Relaxed surfaces of Zr5B8TlBi (P3m1)

Miller indices refer to the conventional cell with roughly a = 3.2 Å, c = 22.6 Å. A slab's termination, or an adsorbate's site, needn't be the most stable one. Unless it was free, the lattice is the bulk crystal's, which may come from another functional.

A (0001) slab (8 B, 1 Bi, 1 Tl and 5 Zr atoms), relaxed in r2SCAN+rVV10 with the first 11 atoms held:
15
Lattice="3.2017 0 0 -1.6008 2.7727 0 0 0 34.1216" pbc="T T F"
B 1.601 0.924 11.782
B 0 1.848 11.79
Zr 0 0 13.553
B 1.601 0.924 15.313
B 0 1.848 15.314
Zr 0 0 17.075
B 1.601 0.924 18.839
B 0 1.848 18.839
Zr 0 0 20.603
B 1.601 0.924 22.372
B 0 1.848 22.367
Bi 0 1.848 7.508
Zr 0 0 10.084
Zr 0 0 24.051
Tl 0 1.848 26.652

A (11-20) slab (56 B, 7 Bi, 7 Tl and 35 Zr atoms), relaxed in r2SCAN+rVV10:
105
Lattice="5.5455 0 0 0 22.5912 0 0 0 24.6051" pbc="T T F"
Bi 4.643 13.358 6.779
Tl 4.428 10.1 7.258
Zr 2.812 15.889 7.325
Zr 2.771 6.704 7.404
Zr 2.78 3.461 7.512
Zr 2.784 19.088 7.5
Zr 2.779 22.564 7.497
B 0.866 1.745 7.65
B 0.894 5.28 7.596
B 4.656 5.271 7.606
B 0.906 17.325 7.574
B 4.674 17.342 7.587
B 4.691 1.745 7.653
B 0.867 20.814 7.653
B 4.692 20.817 7.652
Bi 1.921 13.096 8.416
Tl 1.75 9.476 8.86
Zr 0.001 15.575 8.976
B 1.866 1.727 9.117
B 3.688 1.728 9.118
Zr 0.003 3.52 9.107
B 1.857 5.246 9.119
B 3.689 5.253 9.124
Zr 5.529 6.965 9.062
B 1.862 17.297 9.103
B 3.698 17.286 9.111
Zr 0.008 19.036 9.119
B 1.868 20.815 9.119
B 3.691 20.815 9.121
Zr 0.006 22.57 9.129
Bi 4.663 12.94 10.53
Tl 4.555 9.605 10.587
B 0.934 1.748 10.726
B 4.619 1.747 10.726
Zr 2.774 3.521 10.722
B 0.927 5.318 10.713
B 4.62 5.316 10.714
Zr 2.779 6.992 10.672
Zr 2.777 15.526 10.651
B 0.93 17.204 10.702
B 4.622 17.218 10.704
Zr 2.778 19.013 10.724
B 0.936 20.795 10.728
B 4.62 20.797 10.727
Zr 2.777 22.568 10.72
B 1.847 1.745 12.303
B 3.706 1.744 12.303
Zr 0.003 3.54 12.303
B 1.847 5.319 12.303
B 3.702 5.324 12.303
Zr 0.013 7.044 12.303
Tl 1.805 9.597 12.303
Bi 1.919 12.946 12.303
Zr 0.005 15.496 12.303
B 1.852 17.204 12.303
B 3.7 17.197 12.303
Zr 0.003 18.991 12.303
B 1.849 20.795 12.303
B 3.707 20.794 12.303
Zr 0.004 22.567 12.303
B 0.934 1.748 13.879
B 4.619 1.747 13.879
Zr 2.774 3.521 13.883
B 0.927 5.318 13.892
B 4.62 5.316 13.891
Zr 2.779 6.992 13.933
B 0.93 17.204 13.903
B 4.622 17.218 13.901
Zr 2.778 19.013 13.881
B 0.936 20.795 13.878
B 4.62 20.797 13.878
Zr 2.777 22.568 13.885
Tl 4.555 9.605 14.018
Zr 2.777 15.526 13.954
Bi 4.663 12.94 14.075
B 1.866 1.727 15.488
B 3.688 1.728 15.487
Zr 0.003 3.52 15.498
B 1.857 5.246 15.486
B 3.689 5.253 15.481
Zr 5.529 6.965 15.543
B 1.862 17.297 15.502
B 3.698 17.286 15.494
Zr 0.008 19.036 15.486
B 1.868 20.815 15.486
B 3.691 20.815 15.485
Zr 0.006 22.57 15.476
Zr 0.001 15.575 15.629
Tl 1.75 9.476 15.745
Bi 1.921 13.096 16.189
B 0.866 1.745 16.955
B 4.691 1.745 16.952
B 0.894 5.28 17.009
B 4.656 5.271 16.999
B 0.906 17.325 17.031
B 4.674 17.342 17.018
B 0.867 20.814 16.952
B 4.692 20.817 16.953
Zr 2.78 3.461 17.093
Zr 2.784 19.088 17.105
Zr 2.779 22.564 17.108
Zr 2.771 6.704 17.202
Tl 4.428 10.1 17.347
Zr 2.812 15.889 17.281
Bi 4.643 13.358 17.826

A (11-23) slab (56 B, 7 Bi, 7 Tl and 35 Zr atoms), relaxed in r2SCAN+rVV10 with the first 45 atoms held:
105
Lattice="5.5455 0 0 2.7727 23.096 0 0 0 28.3712" pbc="T T F"
Zr 5.545 17.985 11.89
B 1.848 3.844 12.157
B 3.697 3.848 12.158
Bi 4.621 11.732 12.198
B 3.697 19.706 12.256
B 7.394 19.707 12.256
Zr 5.545 5.491 12.507
Zr 5.545 21.43 12.623
Zr 2.773 14.263 12.736
B 0.924 0.06 12.99
B 4.621 0.059 12.989
Tl 1.848 8.005 13.042
B 4.621 15.928 13.09
B 6.47 15.92 13.088
Zr 2.773 1.785 13.356
Zr 2.773 17.652 13.456
B 0.924 3.515 13.724
B 4.621 3.511 13.723
Bi 1.848 11.399 13.763
B 4.621 19.374 13.822
B 6.47 19.373 13.822
Zr 2.773 5.158 14.073
Zr 2.773 21.097 14.189
Zr 5.545 13.93 14.301
Tl 4.621 7.672 14.608
B 4.621 22.823 14.555
B 6.47 22.823 14.555
B 3.697 15.587 14.654
B 7.394 15.595 14.655
Zr 5.545 1.452 14.922
Zr 5.545 17.319 15.022
B 1.848 3.178 15.289
B 3.697 3.182 15.29
Bi 4.621 11.066 15.329
B 3.697 19.041 15.388
B 7.394 19.041 15.388
Zr 5.545 4.825 15.639
Zr 5.545 20.764 15.754
Zr 2.773 13.597 15.867
B 3.697 22.49 16.121
B 7.394 22.49 16.121
Tl 1.848 7.339 16.174
B 4.621 15.262 16.221
B 6.47 15.255 16.22
Zr 2.773 1.119 16.488
Bi 1.88 13.283 7.084
Zr 5.579 15.678 7.93
Bi 4.694 12.733 8.518
B 3.674 17.042 8.458
B 7.436 17.054 8.495
Zr 5.554 18.753 8.743
B 3.642 20.392 9.252
B 7.458 20.397 9.256
Zr 2.78 15.061 9.482
Zr 5.547 22.117 9.463
B 0.866 0.713 9.983
B 4.687 0.713 9.988
B 4.634 16.678 9.955
B 6.465 16.66 9.964
Zr 2.774 2.425 10.213
Bi 1.848 12.138 10.34
Zr 2.776 18.359 10.33
B 0.891 4.179 10.686
B 4.66 4.178 10.689
B 4.635 20.076 10.696
B 6.461 20.076 10.697
Zr 2.762 5.632 10.807
Zr 5.551 14.63 11.126
Zr 2.775 21.779 11.07
B 1.863 0.386 11.418
B 3.684 0.387 11.418
Tl 4.486 8.372 11.376
B 3.7 16.255 11.509
B 7.392 16.27 11.519
Zr 5.547 2.136 11.777
Zr 2.773 16.968 16.599
B 0.925 2.842 16.853
B 4.616 2.834 16.853
B 4.635 18.709 16.962
B 6.457 18.71 16.962
Bi 1.662 10.764 17.108
Zr 2.774 4.456 17.254
Zr 2.773 20.42 17.315
Zr 5.581 13.452 17.562
B 1.892 14.934 17.688
B 3.664 14.918 17.701
B 4.634 22.118 17.681
B 6.456 22.121 17.682
Tl 4.614 6.963 17.816
Zr 5.545 0.752 18.06
Zr 5.549 16.65 18.164
B 1.856 2.435 18.408
B 3.684 2.444 18.41
B 3.635 18.391 18.394
B 7.458 18.394 18.395
Zr 5.547 4.07 18.825
Zr 5.547 20.073 18.911
B 3.639 21.821 19.126
B 7.454 21.823 19.128
Tl 1.727 6.599 19.548
Zr 2.77 0.354 19.617
B 0.887 2.121 19.896
B 4.65 2.123 19.894
Zr 2.75 3.47 20.414
Tl 4.353 6.129 20.859

A (11-21) slab (56 B, 7 Bi, 7 Tl and 35 Zr atoms), relaxed in r2SCAN+rVV10 with the first 41 atoms held:
105
Lattice="5.5455 0 0 2.7727 22.6478 0 0 0 25.9962" pbc="T T F"
Bi 1.848 12.756 10.939
Zr 5.545 15.337 11.122
B 3.697 17.027 11.242
B 7.394 17.035 11.242
Zr 5.545 18.793 11.367
B 3.697 20.549 11.491
B 7.394 20.55 11.491
Zr 5.545 22.307 11.616
B 0.924 1.419 11.74
B 4.621 1.418 11.74
Zr 2.773 3.178 11.865
B 0.924 4.943 11.99
B 4.621 4.938 11.99
Zr 2.773 6.618 12.109
Tl 4.621 9.182 12.291
Bi 4.621 12.643 12.536
Zr 2.773 15.224 12.719
B 4.621 16.922 12.839
B 6.47 16.914 12.838
Zr 2.773 18.68 12.964
B 4.621 20.437 13.088
B 6.47 20.436 13.088
Zr 2.773 22.193 13.213
B 1.848 1.305 13.337
B 3.697 1.306 13.337
Zr 5.545 3.065 13.462
B 1.848 4.825 13.587
B 3.697 4.83 13.587
Zr 5.545 6.505 13.706
Tl 1.848 9.069 13.887
Bi 1.848 12.53 14.133
Zr 5.545 15.111 14.316
B 3.697 16.801 14.435
B 7.394 16.809 14.436
Zr 5.545 18.567 14.56
B 3.697 20.323 14.685
B 7.394 20.323 14.685
Zr 5.545 22.08 14.809
B 0.924 1.193 14.934
B 4.621 1.192 14.934
Zr 2.773 2.952 15.059
Bi 1.967 13.667 6.96
Tl 1.757 10.661 7.764
Zr 5.564 15.927 7.786
B 3.665 17.331 8.128
B 7.439 17.344 8.141
Zr 5.55 19.088 8.157
B 3.635 20.787 8.425
B 7.457 20.791 8.424
Zr 5.546 22.536 8.394
Bi 4.7 13.105 8.62
B 0.862 1.628 8.674
B 4.685 1.631 8.673
Zr 2.775 3.354 8.657
Zr 2.761 6.583 8.779
Tl 4.606 9.204 8.79
B 0.89 5.127 8.882
B 4.648 5.125 8.888
Zr 2.757 15.497 9.436
B 4.625 17.2 9.652
B 6.462 17.185 9.659
Zr 2.774 18.924 9.778
B 4.634 20.687 9.894
B 6.459 20.687 9.895
Zr 2.773 22.423 10.031
B 1.862 1.512 10.139
B 3.683 1.512 10.139
Zr 5.544 3.282 10.257
B 1.857 5.005 10.398
B 3.684 5.012 10.402
Zr 5.536 6.698 10.456
Tl 1.834 9.216 10.621
B 0.926 4.722 15.174
B 4.617 4.717 15.174
Zr 2.781 6.399 15.339
Tl 4.502 9.016 15.713
Zr 2.774 15 16.004
B 4.632 16.73 16.032
B 6.469 16.721 16.023
Zr 2.777 18.459 16.159
Bi 4.659 12.47 16.336
B 4.636 20.228 16.29
B 6.46 20.227 16.288
Zr 2.775 21.971 16.401
B 1.862 1.059 16.532
B 3.685 1.06 16.532
Zr 5.545 2.837 16.666
B 1.853 4.553 16.758
B 3.689 4.554 16.76
Zr 5.536 6.269 16.907
Tl 1.683 9.011 17.268
B 7.445 16.641 17.544
B 3.677 16.618 17.556
Zr 5.588 15.162 17.666
Zr 5.553 18.377 17.775
B 3.635 20.117 17.753
B 7.46 20.12 17.755
Bi 1.824 12.519 17.925
B 0.866 0.974 18.003
B 4.684 0.975 18.003
Zr 5.548 21.852 18.031
Zr 2.772 2.669 18.252
B 0.891 4.499 18.28
B 4.654 4.5 18.277
Zr 2.755 5.899 18.535

A (11-22) slab (56 B, 7 Bi, 7 Tl and 35 Zr atoms), relaxed in r2SCAN+rVV10 with the first 41 atoms held:
105
Lattice="5.5455 0 0 0 22.8169 0 0 0 27.1932" pbc="T T F"
Zr 2.773 6.232 11.407
Zr 0 18.429 11.519
Tl 4.621 8.777 11.768
B 1.848 20.173 11.766
B 3.697 20.172 11.766
Zr 0 21.917 12.014
B 1.848 0.846 12.261
B 3.697 0.847 12.261
Bi 4.621 12.212 12.255
Zr 0 2.593 12.509
Zr 2.773 14.774 12.618
B 1.848 4.34 12.756
B 3.697 4.345 12.757
B 0.924 16.452 12.856
B 4.621 16.459 12.857
Zr 0 6.007 12.993
Zr 2.773 18.205 13.104
Tl 1.848 8.552 13.353
B 0.924 19.947 13.351
B 4.621 19.948 13.351
Zr 2.773 21.692 13.599
B 0.924 0.622 13.846
B 4.621 0.622 13.846
Bi 1.848 11.987 13.84
Zr 2.773 2.368 14.094
Zr 0 14.549 14.203
B 0.924 4.12 14.342
B 4.621 4.115 14.341
B 1.848 16.235 14.442
B 3.697 16.227 14.441
Zr 2.773 5.783 14.578
Zr 0 17.98 14.689
Tl 4.621 8.328 14.938
B 1.848 19.724 14.936
B 3.697 19.723 14.936
Zr 0 21.467 15.184
B 1.848 0.397 15.431
B 3.697 0.398 15.431
Bi 4.621 11.763 15.425
Zr 0 2.144 15.679
Zr 2.773 14.325 15.788
Bi 1.856 13.382 7.043
Zr 0.032 15.834 7.738
B 3.671 17.234 8.165
B 1.889 17.253 8.196
Zr 0.008 18.967 8.329
Bi 4.674 12.928 8.511
B 1.913 20.648 8.724
B 3.641 20.642 8.724
Zr 0.002 22.378 8.814
B 1.915 1.288 9.221
B 3.639 1.287 9.217
Zr 0.002 3.008 9.33
Zr 2.78 15.333 9.325
B 1.886 4.788 9.693
B 3.667 4.791 9.69
Zr 5.541 6.245 9.713
B 0.92 16.968 9.692
B 4.634 16.985 9.683
Zr 2.775 18.688 9.936
Tl 1.713 9.052 10.094
B 0.915 20.43 10.184
B 4.635 20.43 10.184
Bi 1.839 12.456 10.342
Zr 2.775 22.154 10.44
B 0.912 1.06 10.671
B 4.636 1.058 10.67
Zr 2.775 2.827 10.911
Zr 0 15.02 10.991
B 0.916 4.537 11.185
B 4.633 4.528 11.181
B 1.845 16.687 11.266
B 3.7 16.675 11.26
B 1.842 3.891 15.924
B 3.702 3.896 15.923
B 0.917 16.027 16.01
B 4.629 16.035 16.017
Zr 0.011 5.557 16.21
Zr 2.774 17.745 16.285
B 0.912 19.506 16.529
B 4.635 19.505 16.53
Tl 1.81 8.32 16.639
Zr 2.773 21.236 16.766
B 0.911 0.142 17.012
B 4.634 0.141 17.013
Zr 2.771 1.899 17.269
Bi 1.657 11.608 17.273
B 0.91 3.614 17.5
B 4.627 3.608 17.498
Zr 0.034 14.308 17.484
B 1.888 15.792 17.505
B 3.664 15.777 17.515
Zr 2.767 5.285 17.783
Zr 0.006 17.536 17.867
B 1.912 19.29 17.981
B 3.635 19.287 17.98
Tl 4.495 7.812 18.371
Zr 0.001 21.002 18.379
B 1.909 22.767 18.474
B 3.636 22.767 18.473
Zr 0.001 1.612 18.848
B 1.878 3.404 18.998
B 3.651 3.404 18.999
Zr 5.521 4.778 19.434
Tl 1.588 7.428 19.718

A (11-23) slab (56 B, 7 Bi, 7 Tl and 35 Zr atoms), relaxed in r2SCAN+rVV10 with the first 40 atoms held:
105
Lattice="5.5455 0 0 2.7727 23.096 0 0 0 25.848" pbc="T T F"
Tl 4.621 8.338 10.938
B 3.697 16.253 10.984
B 7.394 16.261 10.986
Zr 5.545 2.118 11.252
Zr 5.545 17.985 11.352
B 1.848 3.844 11.619
B 3.697 3.848 11.62
Bi 4.621 11.732 11.66
B 3.697 19.706 11.718
B 7.394 19.707 11.718
Zr 5.545 5.491 11.969
Zr 5.545 21.43 12.085
Zr 2.773 14.263 12.198
B 0.924 0.06 12.452
B 4.621 0.059 12.451
Tl 1.848 8.005 12.504
B 6.47 15.92 12.55
B 4.621 15.928 12.552
Zr 2.773 1.785 12.818
Zr 2.773 17.652 12.918
B 0.924 3.515 13.186
B 4.621 3.511 13.185
Bi 1.848 11.399 13.225
B 4.621 19.374 13.284
B 6.47 19.373 13.284
Zr 2.773 5.158 13.535
Zr 2.773 21.097 13.65
Zr 5.545 13.93 13.763
B 4.621 22.823 14.017
B 6.47 22.823 14.017
Tl 4.621 7.672 14.07
B 3.697 15.587 14.116
B 7.394 15.595 14.117
Zr 5.545 1.452 14.384
Zr 5.545 17.319 14.484
B 1.848 3.178 14.751
B 3.697 3.182 14.752
Bi 4.621 11.066 14.791
B 3.697 19.041 14.85
B 7.394 19.041 14.85
Zr 5.537 15.69 7.409
Bi 4.741 12.882 7.843
Tl 4.473 9.648 7.885
B 3.664 16.973 7.932
B 7.443 16.978 7.94
B 1.991 1.034 8.027
B 3.554 1.034 8.026
Zr 5.551 2.815 8.161
Zr 5.549 18.729 8.218
B 1.872 4.495 8.59
B 3.668 4.504 8.583
Zr 5.532 5.98 8.71
B 3.64 20.357 8.717
B 7.455 20.359 8.716
Zr 5.547 22.016 8.899
Zr 2.786 15.008 9.027
Tl 1.749 8.595 9.162
B 0.897 0.729 9.285
B 4.645 0.729 9.287
B 6.463 16.637 9.431
B 4.631 16.654 9.435
Zr 2.772 2.501 9.724
Bi 1.861 12.127 9.68
Zr 2.773 18.332 9.781
B 0.91 4.164 10.074
B 4.632 4.158 10.07
B 4.625 20.047 10.175
B 6.468 20.045 10.175
Zr 2.766 5.838 10.358
Zr 2.774 21.767 10.514
Zr 5.532 14.6 10.582
B 1.856 0.378 10.882
B 3.689 0.379 10.882
Zr 5.559 4.834 15.143
Zr 5.546 20.752 15.173
Zr 2.747 13.608 15.416
B 3.699 22.488 15.58
B 7.392 22.488 15.581
B 4.621 15.29 15.679
B 6.455 15.277 15.68
Tl 1.758 7.404 15.844
Zr 2.771 1.087 15.985
Zr 2.77 16.999 16.095
B 0.915 2.807 16.289
B 4.626 2.804 16.288
B 4.63 18.721 16.4
B 6.457 18.721 16.399
Zr 2.763 4.469 16.69
Bi 1.922 10.719 16.717
Zr 2.773 20.479 16.758
Zr 5.533 13.459 17.08
B 4.663 22.073 17.056
B 6.428 22.074 17.056
B 1.868 14.978 17.181
B 3.663 14.973 17.179
Tl 4.491 7.099 17.4
Zr 5.548 0.755 17.512
Zr 5.542 16.678 17.634
B 1.875 2.505 17.784
B 3.668 2.51 17.789
B 3.647 18.49 17.879
B 7.443 18.494 17.88
Bi 4.721 10.482 18.101
Zr 5.526 3.875 18.237
Zr 5.546 20.047 18.247

A (11-21) slab (56 B, 7 Bi, 7 Tl and 35 Zr atoms), relaxed in r2SCAN+rVV10 with the first 41 atoms held:
105
Lattice="5.5455 0 0 2.7727 22.6478 0 0 0 25.9326" pbc="T T F"
B 3.697 17.027 10.996
B 7.394 17.035 10.997
Zr 5.545 18.793 11.122
B 3.697 20.549 11.246
B 7.394 20.55 11.246
Zr 5.545 22.307 11.37
B 0.924 1.419 11.495
B 4.621 1.418 11.495
Zr 2.773 3.178 11.62
B 0.924 4.943 11.745
B 4.621 4.938 11.745
Zr 2.773 6.618 11.864
Tl 4.621 9.182 12.045
Bi 4.621 12.643 12.291
Zr 2.773 15.224 12.473
B 4.621 16.922 12.594
B 6.47 16.914 12.593
Zr 2.773 18.68 12.718
B 4.621 20.437 12.843
B 6.47 20.436 12.843
Zr 2.773 22.193 12.967
B 1.848 1.305 13.092
B 3.697 1.306 13.092
Zr 5.545 3.065 13.217
B 1.848 4.825 13.341
B 3.697 4.83 13.342
Zr 5.545 6.505 13.46
Tl 1.848 9.069 13.642
Bi 1.848 12.53 13.887
Zr 5.545 15.111 14.07
B 3.697 16.801 14.19
B 7.394 16.809 14.191
Zr 5.545 18.567 14.315
B 3.697 20.323 14.44
B 7.394 20.323 14.44
Zr 5.545 22.08 14.564
B 0.924 1.193 14.689
B 4.621 1.192 14.689
Zr 2.773 2.952 14.814
B 0.924 4.716 14.939
B 4.621 4.712 14.938
Bi 1.834 13.459 6.908
Zr 5.593 15.919 7.539
B 3.671 17.347 7.87
B 7.44 17.369 7.891
Zr 5.553 19.095 7.902
Zr 5.549 22.54 8.146
B 3.638 20.799 8.18
B 7.457 20.802 8.178
B 0.864 1.637 8.428
B 4.687 1.641 8.431
Zr 2.775 3.361 8.416
Bi 4.641 13.044 8.415
B 0.894 5.158 8.644
B 4.654 5.153 8.649
Zr 2.766 6.605 8.556
Tl 4.4 9.538 8.733
Zr 2.778 15.517 9.151
B 4.631 17.209 9.393
B 6.469 17.197 9.406
Zr 2.776 18.936 9.526
B 4.635 20.69 9.647
B 6.46 20.688 9.649
Zr 2.774 22.429 9.784
B 1.863 1.516 9.893
B 3.684 1.517 9.894
Zr 5.547 3.295 10.009
B 1.858 5.013 10.156
B 3.686 5.021 10.16
Zr 5.535 6.725 10.231
Tl 1.734 9.302 10.265
Bi 1.818 12.773 10.435
Zr 5.538 15.347 10.827
Zr 2.779 6.396 15.112
Tl 4.554 9.02 15.302
Zr 2.764 15.001 15.763
B 4.629 16.731 15.788
B 6.464 16.719 15.777
Zr 2.775 18.459 15.916
B 4.635 20.225 16.043
B 6.459 20.226 16.041
Bi 4.638 12.481 16.077
Zr 2.774 21.966 16.153
B 1.862 1.051 16.284
B 3.685 1.054 16.284
Zr 5.547 2.822 16.417
B 1.861 4.543 16.526
B 3.692 4.548 16.53
Zr 5.562 6.246 16.703
Tl 1.608 9.143 17.143
B 3.671 16.622 17.309
B 7.441 16.641 17.299
Zr 5.581 15.167 17.429
Zr 5.552 18.381 17.53
B 3.636 20.116 17.507
B 7.458 20.12 17.509
Bi 1.788 12.543 17.713
B 0.865 0.959 17.755
B 4.683 0.964 17.757
Zr 5.548 21.847 17.786
Zr 2.775 2.648 18.013
B 0.889 4.443 18.036
B 4.66 4.453 18.044
Zr 2.758 5.844 18.371
Tl 4.257 8.493 18.437

A (11-22) slab (56 B, 7 Bi, 7 Tl and 35 Zr atoms), relaxed in r2SCAN+rVV10 with the first 40 atoms held:
105
Lattice="5.5455 0 0 0 22.8169 0 0 0 25.8481" pbc="T T F"
Zr 2.773 22.141 10.917
B 0.924 1.072 11.165
B 4.621 1.071 11.165
Bi 1.848 12.437 11.159
Zr 2.773 2.818 11.412
Zr 0 14.999 11.522
B 0.924 4.569 11.661
B 4.621 4.565 11.66
B 1.848 16.684 11.761
B 3.697 16.677 11.76
Zr 2.773 6.232 11.896
Zr 0 18.429 12.008
Tl 4.621 8.777 12.257
B 1.848 20.173 12.255
B 3.697 20.172 12.255
Zr 0 21.917 12.502
B 1.848 0.846 12.75
B 3.697 0.847 12.75
Bi 4.621 12.212 12.744
Zr 0 2.593 12.997
Zr 2.773 14.774 13.107
B 1.848 4.34 13.245
B 3.697 4.345 13.246
B 0.924 16.452 13.345
B 4.621 16.459 13.346
Zr 0 6.007 13.481
Zr 2.773 18.205 13.593
Tl 1.848 8.552 13.842
B 0.924 19.947 13.84
B 4.621 19.948 13.84
Zr 2.773 21.692 14.087
B 0.924 0.622 14.335
B 4.621 0.622 14.335
Bi 1.848 11.987 14.329
Zr 2.773 2.368 14.582
Zr 0 14.549 14.692
B 0.924 4.12 14.831
B 4.621 4.115 14.83
B 1.848 16.235 14.931
B 3.697 16.227 14.93
Bi 1.961 13.571 7.267
Tl 1.74 10.501 7.79
B 0.783 20.865 7.765
B 4.765 20.866 7.765
Zr 2.772 22.688 7.766
B 0.881 1.519 8.113
B 4.665 1.52 8.112
Zr 2.774 3.234 8.22
Zr 0.019 15.768 8.248
B 0.891 4.983 8.574
B 4.645 4.984 8.581
Zr 2.759 6.445 8.578
B 1.9 17.174 8.704
B 3.663 17.16 8.689
Tl 4.6 9.042 8.76
Zr 0.003 18.854 8.817
Bi 4.716 12.907 8.89
B 1.877 20.662 9.044
B 3.671 20.66 9.044
Zr 5.545 22.429 9.368
B 1.861 1.297 9.589
B 3.683 1.297 9.59
Zr 5.544 3.046 9.81
Zr 2.757 15.244 9.854
B 1.856 4.752 10.079
B 3.684 4.759 10.084
B 0.923 16.912 10.205
B 4.618 16.923 10.201
Zr 5.538 6.434 10.256
Zr 2.773 18.663 10.419
Tl 1.833 8.95 10.6
B 0.92 20.404 10.672
B 4.627 20.404 10.671
Zr 2.782 5.777 15.109
Zr 0.001 17.977 15.131
B 1.847 19.752 15.427
B 3.701 19.752 15.427
Tl 4.521 8.366 15.667
Zr 0 21.451 15.691
B 1.859 0.378 15.913
B 3.686 0.38 15.913
Zr 5.544 2.12 16.187
B 1.853 3.835 16.395
B 3.686 3.837 16.397
Zr 2.774 14.364 16.415
Bi 4.66 11.815 16.546
B 0.919 16.054 16.49
B 4.635 16.06 16.498
Zr 5.533 5.529 16.673
Zr 2.777 17.816 16.741
B 0.885 19.45 16.915
B 4.665 19.451 16.917
Tl 1.712 8.201 17.192
Zr 2.775 21.267 17.282
B 0.879 0.156 17.39
B 4.669 0.154 17.388
Zr 2.771 1.841 17.748
B 0.89 3.667 17.91
B 4.652 3.669 17.906
Zr 0.039 14.406 18.046
B 3.682 15.929 18.03
B 1.89 15.957 18.024
Bi 1.832 11.795 18.134
Zr 0.008 17.561 18.24
Zr 2.752 5.043 18.265

A (10-14) slab (40 B, 5 Bi, 5 Tl and 25 Zr atoms), relaxed in r2SCAN+rVV10 with the first 26 atoms held:
75
Lattice="3.2017 0 0 0 25.1668 0 0 0 26.9297" pbc="T T F"
B 1.601 1.898 11.646
Zr 0 3.817 11.559
Zr 0 17.116 11.91
B 1.601 19.103 11.856
B 1.601 15.126 11.963
B 0 1.495 12.478
Zr 1.601 24.666 12.528
Bi 0 10.053 12.561
B 0 22.676 12.58
B 0 14.712 12.789
Zr 1.601 12.783 12.872
B 1.601 22.269 13.41
Tl 1.601 5.717 13.521
B 1.601 18.289 13.516
Zr 0 20.278 13.462
Zr 1.601 2.595 14.048
B 0 0.676 14.135
B 0 17.881 14.345
Zr 1.601 15.894 14.399
B 0 13.904 14.452
B 1.601 0.273 14.967
Zr 0 23.445 15.017
Bi 1.601 8.832 15.05
B 1.601 21.454 15.069
B 1.601 13.49 15.278
Zr 0 11.562 15.361
Bi 0 12.929 7.104
Zr 1.601 1.861 7.545
B 0 3.683 7.609
B 0 25.164 7.788
Zr 1.601 15.496 7.865
B 0 17.165 8.002
Tl 1.601 8.379 8.203
B 1.601 24.701 8.427
Zr 0 22.695 8.508
B 1.601 20.896 8.718
Zr 1.601 4.892 8.801
B 0 3.001 9.198
Zr 1.601 18.392 9.36
B 0 20.397 9.36
B 0 16.391 9.548
Bi 1.601 11.426 9.816
B 1.601 2.66 10.003
Zr 0 0.685 10.106
B 1.601 23.865 10.094
B 1.601 15.955 10.321
Zr 0 14.039 10.351
Tl 0 6.876 10.775
B 0 23.459 10.917
B 0 19.516 11.024
Zr 1.601 21.499 11.045
Zr 1.601 19.061 15.885
B 0 21.042 15.905
B 0 17.094 16.013
Tl 0 4.518 16.158
Zr 0 1.361 16.557
B 1.601 24.613 16.59
Zr 0 14.691 16.821
B 1.601 16.683 16.833
B 1.601 12.719 16.92
B 0 24.189 17.367
B 0 20.165 17.569
Zr 1.601 22.182 17.573
B 0 12.347 17.715
Bi 0 7.62 17.768
Zr 1.601 10.432 18.087
B 1.601 19.664 18.211
Zr 0 17.86 18.42
B 1.601 15.844 18.503
Tl 1.601 3.025 18.823
B 0 23.445 18.92
Zr 1.601 25.056 19.043
B 0 15.376 19.136
B 0 11.68 19.311
Zr 1.601 13.489 19.371

A (01-11) slab (32 B, 4 Bi, 4 Tl and 20 Zr atoms), relaxed in r2SCAN+rVV10 with the first 23 atoms held:
60
Lattice="3.2017 0 0 -1.6008 22.7607 0 0 0 25.8519" pbc="T T F"
B 0 5.481 11.012
B 0 21.123 10.955
B 0 1.975 11.443
B 0 17.626 11.384
Zr 1.601 7.261 11.725
Bi 0 13.368 11.907
B 1.601 21.235 11.872
Zr 1.601 3.838 12.145
Tl 0 9.924 12.329
B 1.601 17.731 12.302
Zr 1.601 0.336 12.575
B 0 5.702 12.848
Zr 0 19.601 13.004
B 0 2.2 13.278
Zr 0 16.162 13.426
B 1.601 21.461 13.707
B 1.601 5.819 13.765
B 1.601 17.964 14.136
B 1.601 2.313 14.195
Zr 0 7.598 14.477
B 0 21.573 14.625
Bi 1.601 13.706 14.659
Zr 0 4.176 14.897
Zr 0 18.993 7.613
Zr 0 15.713 7.852
B 0 1.536 8.139
B 1.601 20.656 8.332
B 1.601 5.235 8.451
Bi 1.601 13.217 8.527
B 1.601 1.627 8.621
B 1.601 17.373 8.676
Zr 0 6.818 8.894
B 0 20.862 9.105
Zr 0 3.611 9.332
Tl 1.601 9.605 9.345
B 0 17.445 9.56
Zr 1.601 22.692 9.831
B 1.601 5.38 10.169
Zr 1.601 19.248 10.322
B 1.601 1.871 10.511
Zr 1.601 15.811 10.603
Tl 1.601 10.237 15.138
B 0 18.045 15.059
Zr 0 0.709 15.26
B 1.601 6.03 15.578
Zr 1.601 19.989 15.78
B 1.601 2.534 16.031
Zr 1.601 16.369 16.236
B 0 6.141 16.445
B 0 21.862 16.468
B 0 2.639 16.907
B 0 18.268 16.944
B 1.601 22.089 17.25
Zr 1.601 7.809 17.405
B 1.601 18.311 17.438
Zr 1.601 4.568 17.646
Tl 0 10.743 17.849
Bi 0 14.093 17.782
Zr 1.601 0.976 17.955
B 0 6.27 18.167
